Relaxed structures: CdS0.6875Se0.3125/Hg0.375Zn0.625Te on GaSb(110)

Each layer is strained to the substrate's lattice, and an alloy is one quasirandom cell.

Bulk CdS0.6875Se0.3125, strained in its (110) plane (16 Cd, 11 S and 5 Se atoms), relaxed in r2SCAN+rVV10:
32
Lattice="8.6394 0 0 0 12.218 0 0 0 8.1634" pbc="T T T"
Cd 4.257 0.022 1.024
S 2.155 4.618 1.043
S 6.484 4.617 1.043
Cd 0.001 6.041 1.025
S 2.166 10.719 1.046
Se 6.474 10.733 1.043
Cd 4.32 6 1.079
Cd 0.064 12.193 1.082
S 0.007 1.622 3.043
S 4.312 1.618 3.045
Cd 2.165 9.056 3.009
Cd 2.154 3.037 3.061
Cd 6.485 3.025 3.054
S 0.013 7.615 3.054
S 4.307 7.619 3.053
Cd 6.474 9 3.056
Cd 8.637 0.036 5.04
Cd 4.316 6.012 5.041
Cd 4.319 0.084 5.101
S 2.155 4.619 5.078
S 6.484 4.615 5.079
Cd 0.006 6.053 5.097
Se 2.166 10.725 5.082
Se 6.471 10.724 5.079
Cd 2.22 3.109 7.142
Cd 6.417 3.096 7.148
Se 4.307 7.625 7.149
Cd 6.548 9.069 7.148
Se 0.006 1.624 7.16
S 4.311 1.614 7.16
S 0.016 7.604 7.15
Cd 2.095 9.128 7.2

A superlattice of the two layers (32 Cd, 12 Hg, 22 S, 10 Se, 32 Te and 20 Zn atoms), relaxed in r2SCAN:
128
Lattice="8.6394 0 0 0 12.218 0 0 0 34.3436" pbc="T T T"
S 6.481 4.483 0.896
S 2.177 10.591 0.939
Cd 4.333 5.934 0.97
Cd 8.63 5.928 1.04
Se 6.473 10.598 0.969
Cd 0.062 12.063 1.024
S 2.164 4.575 1.084
Cd 4.266 12.088 1.08
Cd 2.162 8.907 2.913
S 0.012 1.5 2.98
S 4.312 1.506 3.049
Cd 2.156 2.921 3.03
Cd 6.486 2.903 2.951
S 4.316 7.491 2.999
Cd 6.48 8.867 2.986
S 0.006 7.49 3.077
S 6.484 4.479 4.998
Cd 4.317 5.89 4.996
Se 2.168 10.598 4.984
Se 6.473 10.607 5.004
Cd 0.001 12.135 4.989
S 2.158 4.494 5.055
Cd 0.005 5.917 5.101
Cd 4.32 12.175 5.1
Se 0.007 1.495 7.11
Cd 2.222 2.976 7.104
Cd 6.42 2.972 7.082
S 0.015 7.493 7.125
Se 4.313 7.511 7.094
Cd 2.099 9.016 7.12
Cd 6.55 8.963 7.083
S 4.314 1.485 7.15
S 2.161 4.505 9.15
S 6.483 4.492 9.147
Cd 0 5.919 9.156
Cd 4.325 5.893 9.192
S 2.167 10.59 9.15
Se 6.475 10.604 9.161
Cd 0.063 12.066 9.199
Cd 4.26 12.111 9.184
Cd 2.158 2.915 11.15
Cd 2.165 8.924 11.119
S 0.009 1.505 11.153
S 4.313 1.494 11.205
Cd 6.484 2.906 11.165
S 0.014 7.481 11.186
S 4.31 7.488 11.184
Cd 6.479 8.868 11.174
S 2.165 4.488 13.17
S 6.478 4.479 13.21
Cd 0.005 5.91 13.235
Cd 4.319 5.886 13.188
Se 2.168 10.613 13.177
Se 6.477 10.626 13.172
Cd 0.005 12.133 13.153
Cd 4.321 12.164 13.261
Cd 2.242 2.912 15.179
Se 4.33 7.568 15.235
S 8.638 7.583 15.186
Se 8.638 1.508 15.256
Cd 6.412 2.956 15.272
Cd 2.107 9.026 15.305
Cd 6.542 9.024 15.267
S 4.332 1.424 15.376
Zn 4.338 0.155 17.347
Te 2.156 4.6 17.399
Hg 8.593 6.302 17.43
Hg 8.632 0.1 17.539
Te 6.356 10.705 17.511
Te 6.48 4.485 17.632
Hg 4.354 6.291 17.579
Te 2.288 10.731 17.553
Te 4.423 1.445 19.699
Te 8.634 7.981 19.658
Hg 2.226 3.147 19.767
Zn 2.208 9.397 19.829
Zn 6.434 9.397 19.781
Te 8.548 1.602 19.899
Zn 6.425 3.118 19.879
Te 4.33 7.846 19.884
Hg 8.535 6.331 21.912
Zn 4.346 0.074 21.959
Zn 8.611 0.074 22.012
Te 2.239 4.824 21.977
Zn 4.352 6.31 22.01
Te 2.159 10.837 22.04
Te 6.479 10.777 22.016
Te 6.341 4.611 22.05
Te 8.538 1.6 24.135
Te 4.331 7.823 24.149
Te 4.413 1.465 24.219
Zn 6.428 3.13 24.25
Hg 2.205 3.156 24.203
Te 8.633 7.94 24.214
Zn 6.444 9.347 24.234
Zn 2.202 9.354 24.245
Zn 4.345 0.079 26.468
Hg 8.621 0.111 26.502
Te 6.463 4.465 26.53
Te 2.144 4.667 26.526
Hg 4.369 6.325 26.515
Hg 8.551 6.316 26.476
Te 2.268 10.719 26.517
Te 6.369 10.673 26.503
Te 4.423 1.446 28.73
Te 8.633 7.977 28.724
Hg 2.214 3.126 28.846
Zn 6.429 3.123 28.817
Zn 2.209 9.38 28.816
Zn 6.441 9.378 28.799
Te 8.538 1.585 28.882
Te 4.335 7.839 28.87
Zn 4.349 0.074 30.983
Zn 8.613 0.079 31.01
Te 6.352 4.611 31.011
Te 2.239 4.838 31.03
Zn 4.362 6.325 31.002
Hg 8.532 6.351 30.971
Te 2.161 10.824 31.046
Te 6.484 10.763 31.033
Te 4.434 1.542 33.164
Te 8.537 1.582 33.16
Hg 2.181 3.169 33.249
Te 4.33 7.786 33.179
Zn 6.478 9.305 33.241
Zn 6.47 3.207 33.282
Te 0.021 7.859 33.324
Zn 2.199 9.363 33.285
